Relaxed point defects in ZnO (P63mc)

Each is one defect in a periodic cell, named by the atoms that it adds and removes. Nearby atoms may have rearranged, and its site needn't be the most stable one. Unless it was free, the lattice is the bulk crystal's, which may come from another functional.

Co in place of one Zn atom (CoO36Zn35, charge +3), loosely relaxed in HSE06:
72
Lattice="9.7045 0 0 4.8523 8.4044 0 0 0 10.4244" pbc="T T T"
Zn 3.315 1.926 0.024
Zn 6.403 1.923 0.022
Co 9.709 1.867 0.009
Zn 8.002 4.713 0.027
Zn 11.414 4.705 0.023
Zn 6.467 7.37 0.028
Zn 12.955 7.382 0.023
Zn 9.711 7.474 0.028
O 9.71 1.865 1.705
O 3.236 1.871 1.961
O 6.477 1.872 1.96
O 4.858 4.672 1.962
O 8.09 4.665 1.961
O 11.33 4.662 1.96
O 6.471 7.47 1.962
O 9.71 7.468 1.99
O 12.949 7.469 1.96
Zn 1.718 0.878 2.633
Zn 4.856 0.926 2.626
Zn 7.987 0.873 2.636
Zn 3.254 3.742 2.63
Zn 6.46 3.741 2.631
Zn 9.709 3.852 2.638
Zn 4.857 6.524 2.632
Zn 8.098 6.539 2.631
Zn 11.321 6.537 2.628
O 1.615 0.94 4.563
O 4.86 0.941 4.589
O 8.1 0.939 4.564
O 3.24 3.736 4.592
O 6.483 3.735 4.593
O 9.711 3.728 4.566
O 4.86 6.546 4.593
O 8.091 6.536 4.594
O 11.334 6.534 4.592
Zn 3.25 1.876 5.212
Zn 6.469 1.877 5.215
Zn 9.71 1.869 5.192
Zn 4.862 4.673 5.202
Zn 8.087 4.675 5.218
Zn 11.339 4.674 5.215
Zn 6.478 7.464 5.215
Zn 9.715 7.474 5.205
Zn 12.948 7.463 5.215
O 3.227 1.861 7.214
O 6.481 1.861 7.217
O 9.706 1.863 7.186
O 4.856 4.67 7.184
O 8.102 4.663 7.22
O 11.314 4.662 7.216
O 6.476 7.482 7.217
O 9.708 7.47 7.186
O 12.94 7.48 7.216
Zn 1.618 0.936 7.707
Zn 8.09 0.933 7.71
Zn 9.709 3.728 7.71
Zn 4.853 0.92 7.786
Zn 3.25 3.741 7.785
Zn 6.46 3.741 7.786
Zn 4.856 6.524 7.785
Zn 8.103 6.542 7.791
Zn 11.313 6.541 7.79
O 4.857 0.932 9.792
O 3.236 3.734 9.776
O 6.483 3.733 9.777
O 4.858 6.548 9.777
O 8.1 6.541 9.792
O 11.324 6.539 9.795
O 1.408 1.075 9.883
O 8.309 1.064 9.883
O 9.719 3.478 9.877
Zn 4.859 4.671 10.417

Mn in place of one Zn atom (MnO36Zn35, charge +1, atomic moments summing to 3.8 μB), relaxed in r2SCAN:
72
Lattice="9.7045 0 0 4.8523 8.4044 0 0 0 10.4244" pbc="T T T"
Zn 3.252 1.847 0.008
Zn 8.013 4.706 0.031
Zn 11.315 4.691 0.007
Zn 6.467 7.384 0.032
Zn 9.709 7.472 0.007
O 9.802 1.921 1.896
O 3.266 1.864 1.97
O 6.521 1.868 1.956
O 4.846 4.663 1.967
O 8.087 4.673 1.99
O 11.336 4.693 1.969
O 6.478 7.465 1.99
O 9.72 7.474 1.977
O 12.97 7.512 1.957
Zn 1.675 0.917 2.623
Zn 4.892 0.937 2.608
Zn 8.137 0.961 2.607
Zn 3.233 3.731 2.618
Zn 6.46 3.737 2.611
Zn 9.719 3.788 2.623
Zn 4.854 6.524 2.61
Zn 8.105 6.542 2.625
Zn 11.35 6.563 2.609
O 1.633 0.937 4.581
O 4.873 0.949 4.581
O 8.13 0.957 4.57
O 3.231 3.732 4.591
O 6.476 3.745 4.58
O 9.716 3.745 4.582
O 4.865 6.535 4.58
O 8.104 6.544 4.593
O 11.348 6.545 4.582
Zn 3.254 1.869 5.226
Zn 6.494 1.883 5.197
Zn 9.743 1.888 5.224
Zn 4.853 4.668 5.208
Zn 8.091 4.676 5.21
Zn 11.334 4.683 5.226
Zn 6.479 7.469 5.209
Zn 9.727 7.483 5.2
Zn 12.966 7.484 5.199
O 3.217 1.845 7.213
O 6.465 1.867 7.178
O 9.714 1.868 7.211
O 4.828 4.653 7.187
O 8.073 4.663 7.194
O 11.294 4.66 7.214
O 6.46 7.455 7.193
O 9.705 7.469 7.18
O 12.937 7.463 7.18
Zn 8.074 0.924 7.741
Zn 1.612 0.9 7.804
Zn 4.854 0.925 7.803
Zn 3.215 3.721 7.812
Zn 6.448 3.733 7.807
Zn 9.675 3.738 7.806
Zn 4.842 6.515 7.808
Zn 8.09 6.535 7.8
Zn 11.316 6.537 7.803
O 8.166 0.978 9.743
O 1.556 0.878 9.849
O 4.868 0.935 9.79
O 3.18 3.701 9.793
O 6.446 3.736 9.788
O 4.843 6.514 9.789
O 8.099 6.541 9.784
O 11.331 6.547 9.79
O 9.628 3.704 9.851
Zn 6.477 1.881 10.412
Mn 9.735 1.88 10.393
Zn 4.807 4.641 10.418
Zn 12.955 7.466 10.413

Mn in place of one Zn atom (MnO36Zn35, atomic moments summing to 4.7 μB), relaxed in r2SCAN:
72
Lattice="9.7045 0 0 4.8523 8.4044 0 0 0 10.4244" pbc="T T T"
Zn 8.09 4.679 -0.001
Zn 12.942 7.466 0
O 3.239 1.866 1.974
O 6.474 1.866 1.976
O 9.71 1.864 2.041
O 4.855 4.668 1.973
O 8.091 4.667 1.977
O 11.323 4.667 1.975
O 6.474 7.468 1.976
O 9.708 7.469 1.974
O 12.942 7.469 1.977
Zn 1.633 0.924 2.623
Zn 4.856 0.93 2.604
Zn 8.081 0.926 2.623
Zn 3.237 3.733 2.603
Zn 6.47 3.733 2.605
Zn 9.706 3.742 2.625
Zn 4.854 6.533 2.605
Zn 8.092 6.534 2.606
Zn 11.323 6.535 2.604
O 1.629 0.935 4.595
O 4.861 0.935 4.578
O 8.093 0.936 4.595
O 3.244 3.739 4.577
O 6.475 3.739 4.579
O 9.713 3.742 4.596
O 4.858 6.537 4.58
O 8.095 6.54 4.58
O 11.328 6.542 4.579
Zn 3.25 1.875 5.205
Zn 6.475 1.873 5.208
Zn 9.714 1.871 5.212
Zn 4.859 4.672 5.211
Zn 8.09 4.674 5.209
Zn 11.336 4.677 5.207
Zn 6.477 7.469 5.209
Zn 9.712 7.475 5.21
Zn 12.947 7.471 5.209
O 3.245 1.871 7.179
O 6.466 1.87 7.182
O 9.708 1.866 7.194
O 4.853 4.668 7.187
O 8.081 4.67 7.182
O 11.331 4.673 7.18
O 6.47 7.46 7.182
O 9.706 7.469 7.186
O 12.941 7.463 7.183
Zn 1.632 0.925 7.793
Zn 4.854 0.931 7.818
Zn 8.078 0.927 7.801
Zn 3.234 3.733 7.817
Zn 6.467 3.733 7.819
Zn 9.706 3.746 7.793
Zn 4.851 6.532 7.819
Zn 8.088 6.534 7.819
Zn 11.321 6.535 7.819
O 1.683 0.906 9.764
O 4.862 0.934 9.791
O 8.047 0.909 9.772
O 3.243 3.739 9.793
O 6.476 3.738 9.795
O 9.714 3.798 9.764
O 4.859 6.539 9.795
O 8.097 6.539 9.793
O 11.327 6.542 9.793
Zn 3.259 1.874 10.421
Zn 6.469 1.871 10.423
Mn 9.723 1.872 10.422
Zn 4.859 4.673 10.421
Zn 11.337 4.683 10.421
Zn 6.483 7.463 10.423
Zn 9.711 7.474 10.421

Mn in place of one Zn atom (MnO70Zn69, charge +3, atomic moments summing to 1.9 μB), loosely relaxed in r2SCAN:
140
Lattice="9.7045 5.6029 -5.2122 3.2348 11.2058 5.2122 11.322 -2.8015 5.2122" pbc="T T T"
O 9.706 7.47 -3.504
O 8.107 4.684 -3.274
O 11.306 4.683 -3.267
Zn 6.472 3.726 -2.626
Zn 9.706 3.714 -2.597
Zn 8 6.485 -2.58
Zn 11.406 6.486 -2.578
O 6.474 3.739 -0.657
O 16.199 3.728 -0.654
O 8.105 6.545 -0.662
O 14.549 6.536 -0.651
O 11.308 6.552 -0.659
O 9.712 9.316 -0.658
O 11.322 12.129 -0.651
O 1.428 1.05 -0.567
O 9.707 3.746 -0.635
O 12.937 3.742 -0.642
O 12.941 9.337 -0.635
Zn 3.317 1.922 0.007
Zn 6.466 1.873 -0.023
Zn 9.694 1.878 -0.017
Zn 12.941 1.876 -0.022
Zn 4.876 4.681 -0.018
Zn 8.087 4.666 -0.002
Zn 11.325 4.674 0
Zn 14.555 4.671 -0.027
Zn 17.712 4.714 -0.001
Zn 6.468 7.47 -0.003
Zn 9.705 7.469 0.026
Zn 12.946 7.478 0.01
Zn 16.152 7.481 -0.018
Zn 8.094 10.27 0
Zn 11.335 10.271 0.011
Zn 14.565 10.274 -0.008
Zn 12.94 13.046 -0.019
O 3.21 1.876 1.945
O 16.194 1.876 1.949
O 1.613 4.641 1.945
O 4.843 4.662 1.949
O 17.815 4.676 1.942
O 19.412 7.448 1.945
O 9.715 13.08 1.95
O 4.835 -0.928 1.965
O 6.449 1.873 1.95
O 9.704 1.865 1.99
O 12.944 1.869 1.985
O 8.085 4.671 1.962
O 11.326 4.68 1.966
O 14.569 4.673 1.951
O 6.47 7.466 1.962
O 9.702 7.468 1.98
O 12.938 7.47 1.976
O 16.178 7.464 1.958
O 8.098 10.268 1.966
O 11.321 10.27 1.975
O 14.552 10.269 1.973
O 17.788 10.259 1.959
O 12.937 13.08 1.957
O 16.161 13.077 1.959
Zn 11.327 0.949 2.475
Zn 4.852 0.932 2.593
Zn 8.058 0.948 2.565
Zn 14.586 0.948 2.566
Zn 3.252 3.743 2.623
Zn 6.466 3.741 2.587
Zn 16.168 3.738 2.587
Zn 9.705 3.755 2.575
Zn 12.949 3.759 2.572
Zn 4.857 6.528 2.588
Zn 8.083 6.534 2.603
Zn 11.324 6.545 2.611
Zn 14.556 6.541 2.596
Zn 17.773 6.547 2.615
Zn 21.024 6.636 2.635
Zn 6.487 9.328 2.575
Zn 9.714 9.335 2.612
Zn 12.938 9.336 2.608
Zn 16.167 9.335 2.594
Zn 19.395 9.345 2.597
Zn 8.113 12.134 2.572
Zn 11.326 12.135 2.596
Zn 14.551 12.134 2.594
Zn 17.77 12.127 2.586
Zn 16.175 14.925 2.598
O 14.553 0.931 4.549
O 9.889 -1.763 4.64
O 11.33 0.72 4.639
O 8.096 0.927 4.551
O 6.475 3.732 4.562
O 9.724 3.716 4.557
O 12.924 3.711 4.556
O 16.18 3.735 4.556
O 4.854 6.539 4.562
O 8.087 6.536 4.575
O 11.325 6.533 4.59
O 14.557 6.526 4.579
O 17.803 6.532 4.577
O 3.234 9.346 4.55
O 9.703 9.342 4.59
O 12.936 9.335 4.597
O 16.18 9.327 4.588
O 19.417 9.331 4.569
O 6.461 9.364 4.558
O 8.058 12.137 4.556
O 11.314 12.144 4.579
O 14.551 12.148 4.587
O 17.784 12.132 4.575
O 21.035 12.159 4.557
Mn 11.318 -0.931 5.188
Zn 9.618 1.916 5.215
Zn 13.027 1.911 5.219
Zn 8.084 4.672 5.194
Zn 11.322 4.675 5.203
Zn 14.561 4.662 5.189
Zn 6.471 7.466 5.194
Zn 9.7 7.468 5.206
Zn 12.943 7.463 5.2
Zn 16.178 7.454 5.194
Zn 4.85 10.171 5.216
Zn 8.092 10.268 5.203
Zn 11.319 10.278 5.201
Zn 14.56 10.272 5.16
Zn 17.803 10.265 5.191
Zn 21.031 10.264 5.184
Zn 22.644 12.98 5.208
Zn 19.395 13.062 5.184
O 11.318 4.648 7.176
O 14.552 4.647 7.162
O 9.69 7.462 7.185
O 12.936 7.467 7.206
O 16.17 7.471 7.202
O 11.319 10.27 7.207
O 14.558 10.274 7.191
O 17.794 10.272 7.198
Zn 12.928 9.33 7.686
Zn 16.187 9.334 7.688
Zn 12.939 3.733 7.805
Zn 11.299 6.516 7.784
Zn 14.554 6.502 7.776
Zn 9.678 9.327 7.786

Mn in place of one Zn atom (MnO70Zn69, charge +2, atomic moments summing to 2.9 μB), relaxed in r2SCAN:
140
Lattice="9.7045 5.6029 -5.2122 3.2348 11.2058 5.2122 11.322 -2.8015 5.2122" pbc="T T T"
O 9.717 7.498 -3.472
O 8.104 4.687 -3.256
O 11.311 4.664 -3.249
Zn 6.473 3.733 -2.618
Zn 9.703 3.712 -2.596
Zn 8.048 6.517 -2.602
Zn 11.358 6.497 -2.606
O 8.103 6.544 -0.665
O 11.303 6.544 -0.667
O 9.704 9.319 -0.659
O 1.508 0.912 -0.581
O 6.465 3.738 -0.647
O 9.703 3.739 -0.628
O 12.944 3.735 -0.63
O 16.213 3.733 -0.641
O 14.547 6.527 -0.647
O 12.934 9.33 -0.643
O 11.314 12.13 -0.643
Zn 3.269 1.866 -0.004
Zn 6.467 1.87 -0.018
Zn 9.697 1.872 -0.001
Zn 12.943 1.872 0.005
Zn 4.847 4.662 -0.017
Zn 8.082 4.668 -0.004
Zn 11.325 4.672 -0.003
Zn 14.568 4.661 -0.017
Zn 17.763 4.704 0.002
Zn 6.467 7.463 -0.005
Zn 9.704 7.47 0.022
Zn 12.938 7.469 -0.005
Zn 16.15 7.474 -0.013
Zn 8.09 10.273 -0.002
Zn 11.326 10.266 -0.002
Zn 14.552 10.265 -0.008
Zn 12.936 13.044 -0.008
O 4.845 -0.937 1.971
O 3.209 1.862 1.951
O 6.451 1.867 1.958
O 9.696 1.871 1.99
O 12.931 1.866 2
O 16.18 1.869 1.965
O 1.604 4.653 1.959
O 4.839 4.658 1.954
O 8.078 4.67 1.962
O 11.323 4.677 1.967
O 14.566 4.669 1.962
O 17.812 4.674 1.955
O 6.467 7.459 1.962
O 9.7 7.467 1.98
O 12.935 7.469 1.967
O 16.17 7.471 1.966
O 19.395 7.471 1.968
O 8.094 10.267 1.968
O 11.32 10.268 1.97
O 14.55 10.268 1.975
O 17.781 10.269 1.974
O 9.712 13.08 1.962
O 12.939 13.07 1.97
O 16.163 13.07 1.974
Zn 4.846 0.928 2.592
Zn 8.062 0.943 2.58
Zn 14.569 0.939 2.589
Zn 11.308 0.959 2.556
Zn 3.237 3.733 2.604
Zn 6.462 3.737 2.59
Zn 16.173 3.735 2.594
Zn 9.699 3.755 2.587
Zn 12.944 3.754 2.586
Zn 4.852 6.524 2.59
Zn 8.081 6.532 2.606
Zn 11.323 6.542 2.609
Zn 14.551 6.539 2.596
Zn 17.769 6.546 2.614
Zn 21.008 6.602 2.616
Zn 6.484 9.32 2.586
Zn 9.711 9.335 2.609
Zn 12.937 9.335 2.608
Zn 16.163 9.338 2.61
Zn 19.396 9.356 2.607
Zn 8.108 12.132 2.584
Zn 11.323 12.133 2.599
Zn 14.553 12.129 2.612
Zn 17.778 12.135 2.602
Zn 16.178 14.925 2.606
O 9.871 -1.781 4.624
O 8.08 0.932 4.563
O 14.52 0.912 4.573
O 6.465 3.73 4.567
O 9.704 3.744 4.567
O 12.923 3.723 4.568
O 16.175 3.725 4.565
O 4.85 6.53 4.567
O 8.086 6.535 4.579
O 11.327 6.541 4.587
O 14.555 6.529 4.578
O 17.797 6.53 4.581
O 3.231 9.324 4.562
O 6.477 9.329 4.566
O 9.711 9.34 4.587
O 12.95 9.342 4.596
O 16.179 9.332 4.598
O 19.413 9.341 4.583
O 8.069 12.131 4.566
O 11.317 12.141 4.582
O 14.556 12.144 4.599
O 17.791 12.139 4.588
O 21.046 12.168 4.571
O 11.255 0.842 4.655
Mn 11.355 -0.916 5.158
Zn 9.623 1.924 5.221
Zn 12.963 1.903 5.219
Zn 8.071 4.673 5.207
Zn 11.315 4.679 5.207
Zn 14.56 4.663 5.195
Zn 6.467 7.452 5.208
Zn 9.699 7.467 5.207
Zn 12.945 7.47 5.203
Zn 16.176 7.457 5.203
Zn 4.859 10.173 5.215
Zn 8.092 10.26 5.206
Zn 11.326 10.275 5.205
Zn 14.568 10.277 5.204
Zn 17.798 10.272 5.214
Zn 21.03 10.279 5.196
Zn 22.662 13.024 5.215
Zn 19.406 13.068 5.198
O 11.318 4.664 7.183
O 14.551 4.651 7.169
O 9.696 7.466 7.188
O 12.942 7.474 7.201
O 16.174 7.456 7.194
O 11.33 10.269 7.204
O 14.574 10.282 7.225
O 17.788 10.266 7.209
Zn 12.942 9.334 7.732
Zn 12.935 3.736 7.809
Zn 11.311 6.531 7.797
Zn 14.555 6.507 7.791
Zn 9.695 9.331 7.798
Zn 16.193 9.308 7.758

Mn in place of one Zn atom (MnO36Zn35, charge +3, atomic moments summing to 1.9 μB), relaxed in HSE06:
72
Lattice="9.7045 0 0 4.8523 8.4044 0 0 0 10.4244" pbc="T T T"
Zn 3.328 1.927 0.025
Zn 6.392 1.926 0.024
Mn 9.708 1.868 0.002
Zn 7.998 4.72 0.027
Zn 11.423 4.715 0.026
Zn 6.473 7.364 0.027
Zn 12.953 7.37 0.024
Zn 9.714 7.473 0.028
O 9.71 1.867 1.704
O 3.233 1.871 1.961
O 6.479 1.872 1.961
O 4.857 4.67 1.958
O 8.09 4.662 1.962
O 11.327 4.661 1.962
O 6.468 7.473 1.961
O 9.709 7.47 1.988
O 12.951 7.473 1.961
Zn 4.855 0.927 2.627
Zn 3.254 3.742 2.632
Zn 6.457 3.743 2.632
Zn 4.856 6.52 2.632
Zn 8.096 6.54 2.629
Zn 11.321 6.538 2.627
Zn 1.73 0.87 2.65
Zn 7.976 0.867 2.654
Zn 9.708 3.864 2.653
O 1.617 0.94 4.575
O 4.859 0.941 4.589
O 8.1 0.939 4.577
O 3.238 3.735 4.591
O 6.481 3.736 4.591
O 9.711 3.73 4.578
O 4.86 6.545 4.592
O 8.09 6.537 4.591
O 11.334 6.537 4.589
Zn 3.254 1.878 5.215
Zn 6.465 1.879 5.217
Zn 9.712 1.87 5.19
Zn 4.86 4.673 5.203
Zn 8.081 4.679 5.217
Zn 11.343 4.679 5.216
Zn 6.477 7.46 5.217
Zn 9.714 7.474 5.203
Zn 12.948 7.458 5.217
O 3.232 1.862 7.214
O 6.478 1.863 7.216
O 9.707 1.864 7.193
O 4.855 4.668 7.183
O 8.097 4.665 7.216
O 11.318 4.665 7.215
O 6.475 7.476 7.216
O 9.709 7.469 7.184
O 12.942 7.475 7.216
Zn 1.624 0.931 7.686
Zn 8.086 0.93 7.686
Zn 9.708 3.735 7.684
Zn 4.855 0.917 7.789
Zn 3.25 3.741 7.786
Zn 6.459 3.742 7.787
Zn 4.856 6.521 7.786
Zn 8.104 6.543 7.79
Zn 11.312 6.542 7.791
O 4.859 0.928 9.79
O 3.236 3.733 9.776
O 6.484 3.733 9.777
O 4.86 6.548 9.776
O 8.104 6.543 9.789
O 11.323 6.541 9.791
O 1.41 1.067 9.881
O 8.302 1.058 9.882
O 9.717 3.486 9.879
Zn 4.859 4.672 10.413

Mn in place of one Zn atom (MnO36Zn35, charge +2, atomic moments summing to 2.9 μB), loosely relaxed in HSE06:
72
Lattice="9.7045 0 0 4.8523 8.4044 0 0 0 10.4244" pbc="T T T"
Zn 3.284 1.871 0.007
Zn 6.446 1.906 0.011
Zn 8.013 4.718 0.024
Zn 11.362 4.71 0.016
Zn 6.474 7.378 0.018
Zn 12.968 7.416 0.014
Zn 9.715 7.474 0.019
O 9.728 1.9 1.72
O 3.232 1.864 1.961
O 6.494 1.872 1.962
O 4.843 4.661 1.963
O 8.076 4.672 1.977
O 11.322 4.672 1.968
O 6.463 7.467 1.972
O 9.713 7.473 1.985
O 12.958 7.49 1.964
Zn 1.678 0.893 2.616
Zn 4.863 0.936 2.614
Zn 8.046 0.911 2.628
Zn 3.235 3.732 2.621
Zn 6.452 3.743 2.623
Zn 9.698 3.818 2.62
Zn 4.852 6.515 2.62
Zn 8.094 6.545 2.624
Zn 11.332 6.547 2.619
O 1.608 0.943 4.561
O 4.865 0.945 4.584
O 8.12 0.951 4.571
O 3.229 3.73 4.589
O 6.477 3.735 4.59
O 9.709 3.726 4.564
O 4.857 6.539 4.587
O 8.094 6.541 4.59
O 11.339 6.541 4.589
Zn 3.246 1.868 5.213
Zn 6.479 1.875 5.215
Zn 9.724 1.881 5.233
Zn 4.852 4.667 5.204
Zn 8.087 4.676 5.211
Zn 11.33 4.677 5.216
Zn 6.475 7.466 5.207
Zn 9.717 7.477 5.204
Zn 12.953 7.473 5.215
O 3.229 1.849 7.208
O 6.491 1.859 7.212
O 9.725 1.877 7.233
O 4.841 4.656 7.185
O 8.089 4.664 7.203
O 11.309 4.666 7.211
O 6.469 7.464 7.197
O 9.711 7.47 7.185
O 12.948 7.484 7.211
Zn 8.099 0.934 7.745
Zn 1.635 0.905 7.767
Zn 4.86 0.922 7.794
Zn 3.232 3.727 7.796
Zn 6.456 3.741 7.796
Zn 9.695 3.757 7.772
Zn 4.855 6.513 7.796
Zn 8.099 6.539 7.793
Zn 11.32 6.543 7.796
O 4.878 0.934 9.79
O 3.197 3.709 9.785
O 6.469 3.733 9.782
O 4.854 6.52 9.782
O 8.107 6.546 9.783
O 11.338 6.555 9.792
O 1.498 0.924 9.861
O 8.292 1.035 9.863
O 9.649 3.636 9.882
Mn 9.754 1.896 10.381
Zn 4.831 4.646 10.416

Mn in place of one Zn atom (MnO36Zn35, charge +1, atomic moments summing to 3.8 μB), loosely relaxed in HSE06:
72
Lattice="9.7045 0 0 4.8523 8.4044 0 0 0 10.4244" pbc="T T T"
Zn 3.249 1.847 0.009
Zn 8.014 4.7 0.024
Zn 11.312 4.69 0.009
Zn 6.462 7.388 0.024
Zn 9.71 7.472 0.009
O 9.805 1.921 1.88
O 3.262 1.865 1.973
O 6.522 1.872 1.953
O 4.848 4.665 1.969
O 8.091 4.675 1.987
O 11.336 4.689 1.973
O 6.48 7.465 1.986
O 9.721 7.477 1.981
O 12.971 7.51 1.953
Zn 1.675 0.916 2.627
Zn 4.892 0.942 2.601
Zn 8.137 0.96 2.6
Zn 3.235 3.732 2.616
Zn 6.464 3.739 2.607
Zn 9.721 3.786 2.626
Zn 4.856 6.527 2.606
Zn 8.107 6.544 2.625
Zn 11.352 6.562 2.601
O 1.63 0.935 4.59
O 4.871 0.942 4.577
O 8.126 0.955 4.567
O 3.233 3.732 4.592
O 6.475 3.742 4.58
O 9.714 3.743 4.589
O 4.862 6.537 4.579
O 8.102 6.544 4.596
O 11.34 6.546 4.577
Zn 3.256 1.866 5.22
Zn 6.489 1.876 5.195
Zn 9.737 1.885 5.226
Zn 4.854 4.67 5.207
Zn 8.089 4.677 5.212
Zn 11.333 4.686 5.22
Zn 6.478 7.465 5.212
Zn 9.724 7.479 5.207
Zn 12.957 7.48 5.194
O 3.22 1.846 7.208
O 6.468 1.867 7.18
O 9.722 1.874 7.218
O 4.83 4.654 7.188
O 8.076 4.663 7.198
O 11.3 4.663 7.209
O 6.461 7.459 7.198
O 9.703 7.467 7.188
O 12.94 7.465 7.179
Zn 8.081 0.927 7.741
Zn 1.618 0.902 7.809
Zn 4.856 0.925 7.803
Zn 3.218 3.721 7.809
Zn 6.451 3.734 7.806
Zn 9.681 3.746 7.809
Zn 4.844 6.518 7.806
Zn 8.089 6.535 7.805
Zn 11.319 6.539 7.803
O 8.189 0.991 9.747
O 4.861 0.933 9.791
O 3.18 3.703 9.794
O 6.445 3.73 9.789
O 4.837 6.514 9.789
O 8.097 6.54 9.791
O 11.327 6.543 9.79
O 1.534 0.891 9.862
O 9.627 3.68 9.86
Zn 6.477 1.871 10.406
Mn 9.737 1.884 10.396
Zn 4.809 4.641 10.418
Zn 12.947 7.471 10.406

Mn in place of one Zn atom (MnO36Zn35, atomic moments summing to 4.7 μB), relaxed in HSE06:
72
Lattice="9.7045 0 0 4.8523 8.4044 0 0 0 10.4244" pbc="T T T"
Zn 11.334 4.682 -0.001
O 3.236 1.866 1.979
O 6.476 1.866 1.978
O 9.709 1.865 2.028
O 4.855 4.668 1.975
O 8.093 4.666 1.978
O 11.323 4.667 1.979
O 6.473 7.471 1.978
O 9.708 7.47 1.973
O 12.943 7.471 1.977
Zn 1.626 0.927 2.622
Zn 4.856 0.931 2.599
Zn 8.085 0.928 2.62
Zn 3.237 3.734 2.601
Zn 6.472 3.734 2.6
Zn 9.707 3.739 2.622
Zn 4.855 6.535 2.6
Zn 8.091 6.535 2.599
Zn 11.323 6.536 2.599
O 1.63 0.933 4.598
O 4.86 0.935 4.576
O 8.09 0.934 4.597
O 3.244 3.739 4.578
O 6.474 3.739 4.577
O 9.712 3.742 4.598
O 4.859 6.537 4.577
O 8.096 6.54 4.576
O 11.327 6.54 4.577
Zn 3.249 1.874 5.209
Zn 6.473 1.874 5.209
Zn 9.713 1.87 5.211
Zn 4.86 4.673 5.213
Zn 8.089 4.676 5.209
Zn 11.335 4.676 5.21
Zn 6.477 7.466 5.209
Zn 9.712 7.473 5.209
Zn 12.946 7.467 5.209
O 3.243 1.871 7.185
O 6.468 1.871 7.185
O 9.708 1.867 7.198
O 4.855 4.669 7.191
O 8.084 4.671 7.184
O 11.331 4.671 7.185
O 6.472 7.462 7.184
O 9.707 7.47 7.187
O 12.943 7.463 7.184
Zn 1.63 0.925 7.799
Zn 4.855 0.932 7.815
Zn 8.08 0.926 7.799
Zn 3.237 3.734 7.817
Zn 6.471 3.734 7.816
Zn 9.706 3.745 7.8
Zn 4.854 6.536 7.816
Zn 8.09 6.535 7.816
Zn 11.323 6.536 7.816
O 1.671 0.91 9.772
O 4.861 0.935 9.791
O 8.052 0.911 9.772
O 3.242 3.737 9.797
O 6.478 3.737 9.796
O 9.713 3.788 9.773
O 4.86 6.541 9.796
O 8.097 6.54 9.791
O 11.328 6.54 9.792
Zn 3.254 1.869 10.423
Zn 6.47 1.869 10.422
Mn 9.714 1.869 10.416
Zn 4.861 4.674 10.421
Zn 8.092 4.681 10.422
Zn 6.484 7.465 10.422
Zn 9.712 7.473 10.417
Zn 12.941 7.466 10.422
